Relaxed structures from a DFT study of CH2CHN adsorbed on Al/Ni-terminated NiAl(110)

They can include metastable forms and reference structures, such as a clean host or a free molecule. Learned potentials proposed many of the starting structures, and made any amorphous part.

A slab (Al32C2H3NNi32), relaxed in rev-vdW-DF2 with the first 32 atoms held:
70
Lattice="9.9787 0 0 -3.3262 9.408 0 0 0 22.5" pbc="T T F"
Ni 0 0 6
Al 2.495 0 6
Ni 4.989 0 6
Al 7.484 0 6
Al -0.832 2.352 6
Ni 1.663 2.352 6
Al 4.158 2.352 6
Ni 6.652 2.352 6
Ni -1.663 4.704 6
Al 0.832 4.704 6
Ni 3.326 4.704 6
Al 5.821 4.704 6
Al -2.495 7.056 6
Ni 0 7.056 6
Al 2.495 7.056 6
Ni 4.989 7.056 6
Al 0.832 1.176 8.037
Ni 3.326 1.176 8.037
Al 5.821 1.176 8.037
Ni 8.316 1.176 8.037
Ni 0 3.528 8.037
Al 2.495 3.528 8.037
Ni 4.989 3.528 8.037
Al 7.484 3.528 8.037
Al -0.832 5.88 8.037
Ni 1.663 5.88 8.037
Al 4.158 5.88 8.037
Ni 6.653 5.88 8.037
Ni -1.663 8.232 8.037
Al 0.832 8.232 8.037
Ni 3.326 8.232 8.037
Al 5.821 8.232 8.037
Al 7.482 0.001 10.018
Ni 6.66 2.349 10.02
Al 4.158 2.356 10.047
Al 9.132 2.359 10.044
Al 0.822 4.718 10.019
Ni 3.323 4.706 10.007
Al 5.818 4.702 10.041
Ni 8.315 4.691 10.016
Ni 4.986 7.05 10.004
Ni 0.022 0.018 10.075
Al 2.491 0.014 10.105
Ni 1.638 2.342 10.068
Al 7.483 7.048 10.055
Ni 0.017 7.12 10.128
Al 2.498 7.054 10.051
Ni 1.635 9.39 10.093
Ni 1.656 5.842 11.941
Ni 3.365 8.246 11.938
Ni 8.259 1.165 11.956
Ni 3.415 1.275 12.044
Ni -0.005 3.578 11.951
Ni 4.994 3.556 11.973
Ni 6.611 5.846 11.978
Ni -1.78 8.151 12.039
Al 5.831 1.202 12.142
Al 2.499 3.567 12.133
Al -0.866 5.863 12.118
Al 5.77 8.205 12.12
Al 0.671 1.279 12.208
Al 7.48 3.528 12.163
Al 4.138 5.885 12.155
Al 0.961 8.171 12.353
N 2.034 0.438 13.154
C -1.088 8.842 14.013
C 0.288 8.384 14.282
H -1.929 8.511 14.643
H 0.896 9.174 14.758
H 0.334 7.467 14.885

A slab (Al32C2H3NNi32), relaxed in rev-vdW-DF2 with the first 32 atoms held:
70
Lattice="9.9787 0 0 -3.3262 9.408 0 0 0 22.5" pbc="T T F"
Ni 0 0 6
Al 2.495 0 6
Ni 4.989 0 6
Al 7.484 0 6
Al -0.832 2.352 6
Ni 1.663 2.352 6
Al 4.158 2.352 6
Ni 6.652 2.352 6
Ni -1.663 4.704 6
Al 0.832 4.704 6
Ni 3.326 4.704 6
Al 5.821 4.704 6
Al -2.495 7.056 6
Ni 0 7.056 6
Al 2.495 7.056 6
Ni 4.989 7.056 6
Al 0.832 1.176 8.037
Ni 3.326 1.176 8.037
Al 5.821 1.176 8.037
Ni 8.316 1.176 8.037
Ni 0 3.528 8.037
Al 2.495 3.528 8.037
Ni 4.989 3.528 8.037
Al 7.484 3.528 8.037
Al -0.832 5.88 8.037
Ni 1.663 5.88 8.037
Al 4.158 5.88 8.037
Ni 6.653 5.88 8.037
Ni -1.663 8.232 8.037
Al 0.832 8.232 8.037
Ni 3.326 8.232 8.037
Al 5.821 8.232 8.037
Al 4.164 2.347 10.033
Ni 3.327 4.718 10.008
Al 5.835 4.694 10.035
Al 2.483 7.046 10.034
Ni 4.99 7.021 10.007
Al -2.484 7.063 10.047
Ni 0.002 7.079 10.03
Al 4.132 9.36 10.007
Ni -0.004 0.039 10.107
Al 2.498 0.011 10.057
Ni 4.994 0.004 10.059
Ni 6.657 2.323 10.078
Al -0.818 2.373 10.086
Ni 1.662 2.358 10.064
Ni -1.642 4.686 10.087
Al 0.835 4.715 10.071
Ni 8.314 0.982 11.892
Ni 4.944 3.551 11.906
Ni 3.283 8.173 11.947
Ni 3.36 1.198 11.986
Ni 1.687 5.915 11.991
Ni 6.665 5.878 11.966
Ni -1.643 8.255 11.981
Ni 0.082 3.615 12.054
Al 2.542 3.567 12.134
Al 5.839 8.149 12.114
Al 0.888 1.206 12.227
Al 7.429 3.576 12.166
Al -0.812 5.923 12.159
Al 4.171 5.882 12.172
Al 0.842 8.253 12.201
Al 5.833 1.216 12.318
N 7.38 2.03 13.319
C 8.48 1.487 13.9
C -0.188 2.169 13.878
H -0.299 3.29 13.931
H 8.357 0.609 14.546
H 0.496 1.879 14.691

A slab (Al32C2H3NNi32), relaxed in rev-vdW-DF2 with the first 32 atoms held:
70
Lattice="9.9787 0 0 -3.3262 9.408 0 0 0 22.5" pbc="T T F"
Ni 0 0 6
Al 2.495 0 6
Ni 4.989 0 6
Al 7.484 0 6
Al -0.832 2.352 6
Ni 1.663 2.352 6
Al 4.158 2.352 6
Ni 6.652 2.352 6
Ni -1.663 4.704 6
Al 0.832 4.704 6
Ni 3.326 4.704 6
Al 5.821 4.704 6
Al -2.495 7.056 6
Ni 0 7.056 6
Al 2.495 7.056 6
Ni 4.989 7.056 6
Al 0.832 1.176 8.037
Ni 3.326 1.176 8.037
Al 5.821 1.176 8.037
Ni 8.316 1.176 8.037
Ni 0 3.528 8.037
Al 2.495 3.528 8.037
Ni 4.989 3.528 8.037
Al 7.484 3.528 8.037
Al -0.832 5.88 8.037
Ni 1.663 5.88 8.037
Al 4.158 5.88 8.037
Ni 6.653 5.88 8.037
Ni -1.663 8.232 8.037
Al 0.832 8.232 8.037
Ni 3.326 8.232 8.037
Al 5.821 8.232 8.037
Al 7.491 0.007 10.036
Ni 9.968 0.008 10.02
Ni 1.663 2.342 10.02
Al 9.144 2.344 10.038
Ni 6.654 2.353 10.034
Al -2.493 7.054 10.047
Ni -0.01 7.063 10.042
Ni 5 7.06 10.017
Al -0.829 9.407 10.047
Al 4.164 2.349 10.052
Ni -1.639 4.703 10.057
Al 0.835 4.707 10.069
Ni 3.312 4.713 10.067
Al 5.826 4.701 10.052
Al 2.492 7.051 10.075
Ni 1.671 9.386 10.057
Ni -1.71 8.266 11.927
Ni 3.385 8.271 11.948
Ni 3.347 1.163 11.975
Ni 8.325 1.169 11.976
Ni -0.012 3.463 11.95
Ni 5.019 3.51 11.982
Ni 1.778 5.787 12.018
Ni 6.672 5.864 11.977
Al 4.218 5.877 12.146
Al 0.842 1.167 12.166
Al 5.837 1.169 12.18
Al 2.522 3.471 12.15
Al 7.502 3.517 12.185
Al -0.841 5.88 12.206
Al 0.829 8.246 12.215
Al 5.833 8.225 12.167
N 0.519 6.691 13.287
C 0.786 6.464 14.645
H 0.492 5.476 15.022
H 1.67 8.34 15.138
C 1.349 7.353 15.48
H 1.502 7.106 16.53

A slab (Al32C2H3NNi32), relaxed in rev-vdW-DF2 with the first 32 atoms held:
70
Lattice="9.9787 0 0 -3.3262 9.408 0 0 0 22.5" pbc="T T F"
Ni 0 0 6
Al 2.495 0 6
Ni 4.989 0 6
Al 7.484 0 6
Al -0.832 2.352 6
Ni 1.663 2.352 6
Al 4.158 2.352 6
Ni 6.652 2.352 6
Ni -1.663 4.704 6
Al 0.832 4.704 6
Ni 3.326 4.704 6
Al 5.821 4.704 6
Al -2.495 7.056 6
Ni 0 7.056 6
Al 2.495 7.056 6
Ni 4.989 7.056 6
Al 0.832 1.176 8.037
Ni 3.326 1.176 8.037
Al 5.821 1.176 8.037
Ni 8.316 1.176 8.037
Ni 0 3.528 8.037
Al 2.495 3.528 8.037
Ni 4.989 3.528 8.037
Al 7.484 3.528 8.037
Al -0.832 5.88 8.037
Ni 1.663 5.88 8.037
Al 4.158 5.88 8.037
Ni 6.653 5.88 8.037
Ni -1.663 8.232 8.037
Al 0.832 8.232 8.037
Ni 3.326 8.232 8.037
Al 5.821 8.232 8.037
Al 7.47 0.011 10.034
Al -0.828 2.365 10.047
Ni -1.642 4.714 10.03
Al 7.479 7.043 10.034
Al 2.488 7.06 10.033
Ni 5.002 7.062 10.007
Al -0.868 9.369 10.008
Ni 6.62 9.398 10.007
Ni 1.701 2.363 10.107
Al 4.173 2.372 10.085
Ni 6.628 2.366 10.087
Al 0.842 4.712 10.057
Ni 3.333 4.705 10.064
Al 5.831 4.712 10.07
Ni 0.003 7.062 10.06
Ni 1.635 9.403 10.078
Ni 3.144 1.113 11.893
Ni -1.703 8.173 11.948
Ni 3.363 8.199 11.906
Ni 8.31 1.188 11.965
Ni 0.016 3.556 11.98
Ni 1.672 5.92 11.986
Ni 6.677 5.915 11.99
Al 0.748 1.167 12.115
Ni 5.043 3.638 12.051
Al 4.179 5.94 12.134
Al 5.885 1.142 12.165
Al 2.505 3.594 12.227
Al 7.519 3.562 12.159
Al -0.815 5.898 12.201
Al 5.819 8.246 12.171
Al 0.865 8.259 12.32
N 4.443 0.583 13.319
C 3.569 1.443 13.902
C 3.779 2.905 13.879
H 4.874 3.168 13.925
H 2.78 1.039 14.548
H 3.285 3.456 14.694

A slab (Al32C2H3NNi32), relaxed in rev-vdW-DF2 with the first 32 atoms held:
70
Lattice="9.9787 0 0 -3.3262 9.408 0 0 0 22.5" pbc="T T F"
Ni 0 0 6
Al 2.495 0 6
Ni 4.989 0 6
Al 7.484 0 6
Al -0.832 2.352 6
Ni 1.663 2.352 6
Al 4.158 2.352 6
Ni 6.652 2.352 6
Ni -1.663 4.704 6
Al 0.832 4.704 6
Ni 3.326 4.704 6
Al 5.821 4.704 6
Al -2.495 7.056 6
Ni 0 7.056 6
Al 2.495 7.056 6
Ni 4.989 7.056 6
Al 0.832 1.176 8.037
Ni 3.326 1.176 8.037
Al 5.821 1.176 8.037
Ni 8.316 1.176 8.037
Ni 0 3.528 8.037
Al 2.495 3.528 8.037
Ni 4.989 3.528 8.037
Al 7.484 3.528 8.037
Al -0.832 5.88 8.037
Ni 1.663 5.88 8.037
Al 4.158 5.88 8.037
Ni 6.653 5.88 8.037
Ni -1.663 8.232 8.037
Al 0.832 8.232 8.037
Ni 3.326 8.232 8.037
Al 5.821 8.232 8.037
Ni 4.99 0.004 10.025
Al 4.172 2.341 10.039
Ni 6.657 2.352 10.024
Al 5.837 4.713 10.032
Al -2.488 7.049 10.039
Ni 0.023 7.033 10.047
Ni 5.007 7.057 10.014
Al -0.827 9.393 10.033
Al 4.155 9.4 10.041
Ni 6.652 9.395 10.017
Al -0.82 2.345 10.063
Ni 1.662 2.374 10.105
Ni -1.611 4.674 10.089
Al 0.846 4.691 10.121
Ni 3.317 4.684 10.081
Al 2.504 7.052 10.076
Ni 3.34 1.129 11.952
Ni 8.288 1.127 11.961
Ni 5.024 3.546 11.951
Ni 6.663 5.887 11.977
Ni -1.655 8.229 11.978
Ni 3.362 8.259 11.987
Al 0.849 1.094 12.101
Al 7.42 3.525 12.127
Al -0.87 5.932 12.086
Al 4.21 5.912 12.129
Ni 1.677 6.019 12.107
Al 5.817 1.177 12.171
Ni -0.153 3.342 12.218
Al 2.646 3.439 12.17
Al 5.833 8.222 12.173
Al 0.846 8.263 12.177
N 1.48 4.463 13.225
C 0.462 4.065 14.021
C 0.181 2.667 14.191
H 1.048 2.003 14.332
H -0.153 4.819 14.536
H -0.681 2.386 14.8
